Relaxed structures: amorphous Si93Mg7 oxynitride with 45% N

A learned potential made each cell by melting and quenching, and DFT then relaxed it at 0 K.

A cell of the glass, with its volume free (Mg3N28O35Si37), relaxed in r2SCAN+rVV10:
103
Lattice="10.8434 0 0 0 10.8434 0 0 0 10.8434" pbc="T T T"
Si 0.892 1.97 0.018
N 10.023 2.398 0.115
Si 6.859 10.055 0.076
N 1.957 3.357 0.193
N 5.842 0.566 0.482
O 1.222 0.635 0.875
Si 8.658 5.634 0.976
O 2.4 6.285 0.954
O 9.909 6.655 0.985
N 1.005 8.494 1.208
Si 5.772 6.08 1.478
N 7.371 6.718 1.51
Si 9.147 2.554 1.642
N 6.904 9.595 1.779
N 8.511 4.181 1.937
Si 1.371 10.18 1.893
N 7.574 1.885 2.027
O 5.843 4.532 2.031
Si 10.507 7.735 2.004
Si 6.561 0.435 2.113
Mg 2.937 7.9 2.083
O 2.986 9.91 2.143
Si 7.689 8.201 2.38
O 9.249 8.669 2.379
Si 7.023 3.492 2.545
O 4.766 6.818 2.624
O 10.29 2.197 2.717
O 10.727 6.687 3.239
N 0.461 10.343 3.239
N 5.842 0.368 3.725
Mg 3.689 10.814 3.733
O 0.834 4.136 3.807
N 7.395 7.734 4.031
Si 10.785 2.806 4.131
N 6.636 3.144 4.23
O 2.973 5.735 4.18
Si 4.228 6.758 4.208
O 3.681 8.286 4.371
O 1.396 8.066 4.549
N 3.852 1.919 4.64
Si 0.813 0.084 4.713
Si 5.501 1.901 4.674
Si 0.164 7.092 4.755
N 1.069 1.775 4.858
Si 1.77 4.888 4.896
O 9.397 3.095 4.985
O 7.912 5.215 5.171
Si 6.989 6.509 5.202
Si 8.298 8.495 5.241
O 2.36 10.315 5.235
Si 6.455 10.549 5.299
Si 7.887 3.582 5.361
O 9.778 7.894 5.379
N 8.113 10.152 5.381
N 5.318 6.539 5.481
Si 2.537 2.257 5.637
Si 2.433 8.706 5.609
O 0.708 5.869 5.655
O 2.414 3.869 5.947
O 6.152 1.136 6.026
O 5.632 9.363 6.046
O 10.66 10.612 5.959
N 7.43 7.57 6.565
Si 5.351 7.833 6.728
Si 9.212 10.605 6.665
O 3.661 8.325 6.847
O 7.409 3.223 6.862
O 2.531 1.561 7.106
N 1.401 8.506 7.1
N 8.77 0.986 7.657
N 9.378 9.206 7.737
Si 8.5 7.698 7.932
Si 7.494 1.999 7.989
N 9.938 6.788 8.021
Si 10.834 8.289 7.974
Si 2.673 8.714 8.224
N 5.243 7.081 8.307
Si 2.494 0.983 8.59
O 10.378 3.986 8.643
O 2.87 10.255 8.604
O 6.106 1.396 8.664
Si 10.228 5.574 9.166
Mg 9.662 0.192 9.347
O 0.991 1.282 9.303
O 7.748 7.414 9.325
O 7.929 2.785 9.358
Si 4.067 6.42 9.497
O 0.485 8.662 9.511
N 3.632 1.725 9.572
N 3.315 4.899 9.622
N 2.887 7.706 9.58
Si 6.185 7.53 9.667
Si 9.29 3.471 9.78
N 0.77 6.026 10.001
O 5.948 9.087 9.996
Si 5.31 1.606 10.083
Si 3.555 3.304 10.209
N 8.925 5.072 10.236
O 8.314 10.341 10.404
Si 1.361 7.599 10.505
O 5.124 3.142 10.732
Si 1.958 5.086 10.748
N 5.294 6.517 10.744

A cell of the glass, with its volume free (Mg3N28O33Si36), relaxed in r2SCAN+rVV10:
100
Lattice="10.4886 0 0 0 10.4886 0 0 0 10.4886" pbc="T T T"
O 7.411 3.522 0.124
O 7.893 5.918 0.131
O 2.046 3.172 0.283
N 4.048 5.074 0.295
Mg 5.135 3.203 0.43
Si 2.38 4.766 0.444
Si 9.433 0.257 0.578
N 4.033 9.202 0.646
O 8.064 1.151 0.724
O 0.119 1.355 0.839
N 10.2 6.947 0.818
Si 5.319 10.299 0.846
O 2.6 0.72 1.071
Si 2.335 9.526 1.09
Si 1.577 1.931 1.262
Si 7.865 2.589 1.34
Si 8.577 6.672 1.384
N 7.506 7.964 1.524
O 2.386 7.708 1.559
Mg 4.36 7.349 1.78
N 1.644 5.226 1.94
Si 1.056 6.845 1.909
O 9.088 3.216 2.191
O 1.189 9.698 2.247
N 9.14 9.85 2.202
O 6.492 2.735 2.258
N 6.03 10.226 2.484
O 8.329 5.744 2.683
Si 7.508 9.246 2.693
N 1.743 2.591 2.887
Si 10.456 9.212 3.161
O 4.077 1.235 3.3
Si 1.376 4.209 3.275
Si 8.917 4.387 3.307
N 0.316 7.465 3.316
O 5.191 7.508 3.446
Si 6.423 2.936 3.914
Si 5.309 0.378 3.986
N 10.379 4.774 4.001
Si 2.704 1.703 4.059
O 5.013 3.725 4.093
O 7.772 3.827 4.347
O 1.807 0.436 4.424
N 7.441 8.696 4.404
O 2.327 4.606 4.5
Si 0.106 6.417 4.625
N 6.448 1.442 4.726
Si 5.998 7.566 4.818
N 10.207 9.546 4.853
O 4.6 10.139 5.26
Si 8.834 8.659 5.465
N 3.138 2.36 5.619
Si 4.437 3.562 5.636
N 6.407 6.13 5.649
N 9.288 6.988 5.627
Si 1.097 10.224 5.697
N 1.178 6.323 6.029
Si 2.149 4.933 6.114
Mg 7.828 4.878 6.224
N 4.769 7.87 6.23
N 3.831 5.007 6.348
O 2.286 9.229 6.256
Si 6.801 1.665 6.48
N 5.929 3.289 6.49
Si 3.923 9.303 6.538
Si 5.005 6.243 6.582
N 0.762 0.923 6.904
N 8.381 1.468 6.855
O 9.71 4.903 7.036
Si 10.24 6.497 6.972
O 8.759 9.127 7.026
Si 2.095 2.121 7.062
N 1.46 3.745 7.251
O 5.813 0.943 7.565
Si 9.669 1.072 7.815
Si 10.462 3.879 8.137
Si 5.972 3.964 8.056
N 7.51 4.475 8.223
O 5.239 5.615 8.245
N 4.051 9.88 8.235
O 3.127 1.786 8.262
N 10.241 7.341 8.452
Si 4.594 1.118 8.646
Si 9.13 8.743 8.57
O 10.067 2.415 8.664
O 5.124 3.01 9.002
O 3.537 7.352 9.016
O 7.817 7.986 9.149
N 9.5 10.255 9.313
Si 3.375 8.93 9.453
N 9.928 4.724 9.563
Si 4.515 6.213 9.631
Si 8.217 4.64 9.672
O 1.682 5.783 9.839
Si 0.122 6.277 9.784
O 1.842 9.21 10.004
O 4.959 1.157 10.402
O 5.607 7.107 10.443
Si 6.877 8.129 10.436
O 6.45 9.672 10.358

A cell of the glass, with its volume free (Mg2N28O34Si37), relaxed in r2SCAN+rVV10:
101
Lattice="10.9759 0 0 0 10.9759 0 0 0 10.9759" pbc="T T T"
Si 7.714 9.134 0.029
Si 0.448 5.487 0.082
O 0.053 9.554 0.06
Si 8.593 1.001 0.233
Si 2.494 7.771 0.226
Si 1.702 3.191 0.28
Si 8.382 5.237 0.26
O 1.192 1.572 0.505
O 4.055 7.299 0.453
O 1.567 6.54 0.69
Mg 4.678 4.757 0.831
N 9.803 5.993 0.806
N 7.565 10.699 0.818
O 6.932 5.809 0.873
O 8.385 3.81 0.978
N 0.337 3.993 1.013
Si 5.204 8.356 1.027
Si 4.087 1.668 1.085
N 3.258 3.19 1.082
N 8.205 8.148 1.322
N 9.663 1.701 1.382
N 2.358 9.057 1.387
Si 0.678 9.289 1.519
Si 9.809 3.422 1.628
O 5.635 1.626 1.726
Si 0.245 1.119 1.782
N 5.035 9.879 1.786
Si 9.54 7.24 1.882
Si 6.303 0.132 1.983
Si 7.21 6.973 2.05
N 3.164 0.753 2.184
O 10.877 8.029 2.196
O 5.737 7.49 2.354
Si 3.414 10.102 2.433
N 0.32 10.574 2.564
O 4.745 4.947 2.752
O 0.572 2.107 3.125
Mg 2.551 2.403 3.145
N 8.473 6.517 3.118
N 9.578 3.86 3.301
O 6.854 0.417 3.508
Si 8.558 5.08 3.973
O 3.312 9.649 4.045
Si 10.936 9.831 4.11
O 9.218 1.363 4.15
Si 10.306 2.553 4.166
Si 5.178 4.973 4.235
O 9.352 9.346 4.175
O 1.029 8.635 4.326
N 6.818 4.855 4.577
Si 7.723 1.071 4.716
O 2.605 2.425 5.098
O 3.064 7.209 5.092
Si 2.45 8.714 5.105
N 3.947 4.846 5.426
O 1.009 5.43 5.364
N 9.083 4.895 5.626
N 7.297 2.396 5.731
N 0.01 2.904 5.659
Si 9.211 9.962 5.707
N 10.842 10.53 5.696
O 7.889 10.874 5.814
Si 2.523 5.898 5.893
Si 7.58 4.123 5.966
Si 3.524 3.348 6.13
Si 10.738 4.558 6.085
Si 1.413 2.223 6.436
O 4.74 2.398 6.506
N 2.137 9.035 6.813
O 9.053 8.977 6.907
Si 6.237 2.45 7.077
Si 0.975 10.392 7.073
N 2.254 3.594 7.215
N 1.642 0.89 7.3
N 6.739 4.094 7.447
N 2.367 6.231 7.603
N 10.85 4.702 7.762
O 9.055 6.791 7.84
O 6.821 8.181 7.985
Si 2.692 7.899 8.087
Si 8.419 8.241 8.143
Si 1.586 4.752 8.322
O 4.302 8.128 8.34
O 6.227 1.542 8.392
O 0.117 9.894 8.4
Si 9.766 5.642 8.688
Si 6.705 4.808 8.987
Si 5.692 7.754 9.05
O 5.769 6.119 9.175
N 8.327 5.048 9.549
O 2.171 8.132 9.641
N 8.779 9.008 9.637
O 10.893 6.261 9.666
Si 10.202 9.995 9.711
Si 6.012 2.076 9.918
O 9.585 0.486 10.017
O 5.814 3.752 9.961
N 1.672 4.376 9.977
O 4.65 1.4 10.488
O 7.486 1.957 10.533
N 6.147 8.5 10.569

A cell of the glass, with its volume free (Mg3N28O35Si37), relaxed in r2SCAN+rVV10:
103
Lattice="10.6077 0 0 0 10.6077 0 0 0 10.6077" pbc="T T T"
Si 1.57 8.98 0.094
N 0.921 10.491 0.214
O 2.942 5.109 0.565
O 8.442 5.742 0.603
O 0.654 7.732 0.64
Mg 2.631 0.992 0.713
O 6.69 3.494 0.666
Si 4.612 8.795 0.846
O 3.043 9.232 0.837
O 9.658 1.686 0.982
N 7.247 8.45 1.037
O 4.623 7.261 1.515
Si 7.895 6.88 1.629
Si 2.437 4.965 2.061
N 5.221 9.861 2.099
Si 6.997 3.975 2.181
Si 0.335 7.261 2.184
O 7.711 0.535 2.267
N 6.637 5.74 2.315
Si 6.918 9.716 2.287
Si 8.91 1.675 2.413
O 1.127 5.863 2.372
O 9.314 7.251 2.365
O 8.44 3.26 2.534
O 2.045 3.454 2.486
N 3.165 1.107 2.822
Si 5.03 6.32 2.846
O 3.762 5.342 2.958
O 1.133 8.446 2.961
O 6.004 3.183 3.241
Si 4.296 0 3.423
O 10.006 1.112 3.487
Si 2.61 2.464 3.65
O 7.285 8.971 3.675
N 5.097 7.171 4.295
Si 1.929 8.913 4.257
N 3.533 9.41 4.397
Si 6.203 2.195 4.513
N 5.498 0.622 4.571
O 3.711 3.236 4.582
O 7.653 6.696 4.633
O 7.826 1.961 4.668
Si 6.585 7.888 4.662
Si 0.353 0.942 4.789
N 10.47 6.557 4.755
N 1.361 2.309 4.893
O 0.992 10.061 4.887
O 2.368 7.455 5.079
Si 9.016 6.494 5.449
Si 4.174 8.164 5.46
Si 1.175 6.411 5.712
O 1.732 4.876 5.848
Si 8.468 1.371 6.042
O 5.725 2.741 5.989
N 5.877 8.752 5.991
Si 4.24 3.405 6.097
Si 5.99 10.459 6.074
N 10.094 1.047 6.233
Si 1.499 3.338 6.286
N 7.684 10.547 6.374
O 4.611 4.93 6.466
N 8.563 5.261 6.573
N 8.731 7.712 6.74
O 8.147 2.544 7.077
N 2.962 2.84 7.161
N 3.907 8.167 7.206
N 1.071 7.13 7.283
Si 8.31 9.307 7.346
Si 8.839 3.894 7.448
O 5.314 0.256 7.515
O 0.075 3.537 7.492
O 1.676 0.541 7.743
Si 0.05 0.442 7.759
Si 7.922 6.405 7.765
N 6.21 6.602 7.887
Si 10.215 7.762 7.87
N 9.954 9.485 7.936
Si 4.873 5.483 7.974
Si 2.594 7.44 8.109
Si 5.54 8.208 8.065
Si 2.679 1.641 8.492
N 7.142 8.911 8.547
N 3.374 6.042 8.613
N 9.288 6.694 8.9
N 10.035 1.472 9.022
O 6.464 2.103 9.032
N 8.065 4.339 8.956
Si 5.435 0.849 9.083
Si 0.283 2.95 9.219
O 1.995 8.453 9.225
N 5.202 4.473 9.299
N 3.864 1.085 9.535
Mg 3.076 4.183 9.516
N 1.838 2.639 9.599
Si 6.578 3.59 9.649
O 4.935 8.222 9.847
Si 9.177 5.31 9.874
O 10.432 4.294 10.041
Si 7.391 9.418 10.164
O 6.171 10.519 10.24
Mg 4.379 6.216 10.439
O 8.827 10.086 10.37
Si 10.043 0.542 10.504

A cell of the glass, with its volume free (Mg3N28O35Si37), relaxed in r2SCAN+rVV10:
103
Lattice="10.6732 0 0 0 10.6732 0 0 0 10.6732" pbc="T T T"
Si 9.314 4.276 0.047
Si 0.846 2.15 0.118
N 10.224 0.974 0.352
O 2.81 5.301 0.506
O 4.845 1.082 0.614
O 5.478 5.249 0.578
N 2.342 1.468 0.8
O 7.559 1.606 0.794
N 0.163 3.71 0.797
Si 3.895 2.478 0.93
O 3.305 7.675 0.938
N 8.008 4.493 1.047
Si 10.317 10.07 1.097
Si 4.524 8.749 1.445
O 6.752 10.089 1.363
N 8.309 7.352 1.482
Si 6.222 1.114 1.604
Si 6.417 4.373 1.563
O 5.699 2.926 1.66
O 3.321 3.462 2.13
Si 3.013 5.054 2.096
Si 8.233 5.789 2.197
Si 2.324 0.337 2.277
N 5.817 8.02 2.333
N 9.139 9.654 2.305
N 0.879 10.136 2.302
Si 0.306 4.312 2.406
Si 7.498 8.836 2.367
N 3.803 9.997 2.401
O 4.143 5.868 2.837
N 1.56 5.342 2.882
N 6.732 5.427 2.948
N 9.546 5.063 3.02
Si 5.529 6.602 3.227
N 5.835 1.05 3.334
O 0.251 7.697 3.313
O 8.079 2.619 3.43
Si 10.471 9.26 3.361
O 0.157 3.068 3.556
N 2.742 1.182 3.652
Si 4.244 0.408 3.767
Si 9.255 3.607 3.91
Si 1.227 6.618 3.978
O 7.545 8.834 4.097
Si 6.968 1.826 4.368
O 2.58 7.393 4.444
O 5.247 6.897 4.813
Mg 2.117 2.554 4.911
O 7.879 0.643 5.024
N 10.038 9.539 5.025
Si 8.304 9.767 5.19
O 3.86 3.178 5.333
O 0.477 5.946 5.263
O 4.407 0.114 5.403
Si 3.802 7.109 5.477
N 6.591 3.01 5.594
N 9.202 3.924 5.563
Si 10.629 4.69 6.098
Si 5.054 3.184 6.346
O 1.138 3.539 6.364
O 3.231 5.901 6.383
O 1.785 9.384 6.443
Si 0.178 9.642 6.542
Si 7.934 3.391 6.607
O 4.048 8.224 6.616
Si 3.89 0.764 6.802
O 2.322 1.297 6.922
N 8.11 9.669 6.967
N 10.427 0.542 7.212
O 8.203 1.985 7.349
O 4.911 1.866 7.36
O 5.086 4.435 7.395
O 8.51 6.868 7.386
Si 2.943 8.953 7.529
Si 8.753 0.526 7.632
O 7.857 4.494 7.8
N 10.525 4.969 7.769
Si 3.814 5.36 7.776
Si 8.766 8.369 7.917
N 10.442 8.623 7.912
O 3.889 10.266 7.96
Si 1.14 1.024 8.125
Si 1.149 3.864 8.057
Si 9.011 5.568 8.252
O 2.569 4.502 8.379
N 2.363 8.093 8.911
N 0.986 2.481 9.042
N 4.275 6.227 9.182
N 1.519 10.496 9.217
O 8.25 0.389 9.254
Si 0.838 8.945 9.268
O 8.139 8.3 9.491
O 8.973 2.991 9.76
N 9.318 5.883 9.926
Mg 3.486 0.039 10.019
Si 3.686 7.7 9.978
Mg 6.695 9.594 10.064
O 4.096 3.331 10.202
N 4.775 9.04 10.34
Si 8.734 1.511 10.406
Si 4.173 4.969 10.352
Si 9.142 7.486 10.661
N 10.484 8.658 10.664

A cell of the glass, with its volume free (Mg3N28O33Si36), relaxed in r2SCAN+rVV10:
100
Lattice="10.5866 0 0 0 10.5866 0 0 0 10.5866" pbc="T T T"
Si 1.057 4.122 0.116
Si 4.598 1.533 0.24
O 0.853 5.762 0.308
O 10.515 8.501 0.378
Si 9.312 7.363 0.589
N 7.65 7.461 0.556
O 4.96 7.094 0.77
O 4.831 0.039 0.858
N 1.405 0.239 0.962
O 9.151 4.098 1.109
N 7.55 0.175 1.327
O 4.126 2.568 1.378
N 1.048 3.143 1.417
Si 0.706 9.33 1.543
Si 6.361 7.227 1.621
Si 1.265 1.555 2.043
O 9.728 6.617 2.017
Si 5.942 10.292 2.045
Si 10.055 3.274 2.193
O 1.841 8.494 2.297
Si 8.955 0.301 2.386
N 10.094 1.592 2.434
O 6.426 5.694 2.359
O 10.003 9.65 2.521
N 5.909 8.673 2.647
Si 4.122 2.132 2.932
O 7.217 2.965 2.996
O 2.563 1.531 3.08
N 5.446 0.974 3.196
Si 6.243 4.322 3.212
Si 10.285 5.971 3.384
N 4.611 3.645 3.613
N 10.233 4.237 3.569
O 8.057 0.401 3.724
O 1.224 6.384 3.703
Si 2.09 7.792 3.778
Si 6.901 1.564 3.891
O 3.695 7.431 3.874
Si 5.071 8.313 4.173
O 9.214 6.379 4.58
N 6.506 4.623 4.849
O 1.47 8.68 4.922
O 4.45 9.637 4.925
Si 0.083 3.432 5.028
O 9.789 2.077 5.095
O 1.652 2.978 5.143
N 6.299 7.612 5.117
Si 4.928 3.966 5.277
N 7.122 1.555 5.593
Si 6.313 6.077 5.708
Si 8.797 1.191 6.036
Mg 7.956 8.651 5.999
O 9.27 10.208 6.044
N 4.42 2.509 6.079
Si 9.19 5.836 6.108
Mg 0.745 9.937 6.084
Si 2.643 2.215 6.259
N 4.726 5.384 6.303
N 2.493 0.547 6.382
N 10.273 4.496 6.376
Si 3.849 10.079 6.377
Si 5.814 1.609 6.719
O 7.663 5.865 6.732
O 9.697 7.212 6.865
O 3.37 8.693 7.154
N 5.28 0.065 7.269
O 9.314 1.76 7.497
N 2.098 3.248 7.61
O 6.646 2.473 7.799
Si 0.716 4.323 7.776
O 7.198 8.489 7.755
Si 4.842 5.327 7.944
O 0.864 8.556 8.101
N 1.091 5.928 8.238
Si 10.548 7.2 8.234
Si 6.229 9.622 8.352
Si 2.481 8.58 8.481
N 4.73 3.86 8.723
N 5.501 6.53 8.74
Si 9.982 1.886 8.933
O 0.679 0.944 9.039
Si 3.179 3.214 8.969
Mg 7.477 6.682 9.035
Si 6.31 3.298 9.151
O 7.3 10.553 9.151
N 10.467 3.629 9.289
O 5.175 8.997 9.431
O 2.619 9.828 9.43
N 7.499 4.455 9.467
O 9.475 6.938 9.455
N 2.996 7.323 9.52
N 3.249 1.693 9.742
Si 2.021 5.997 9.709
Si 4.708 7.495 9.827
Si 1.97 0.568 9.961
N 2.554 4.406 9.975
N 8.815 1.941 10.142
Si 8.773 3.687 10.163
N 6.112 2.066 10.322
Si 7.434 0.965 10.4
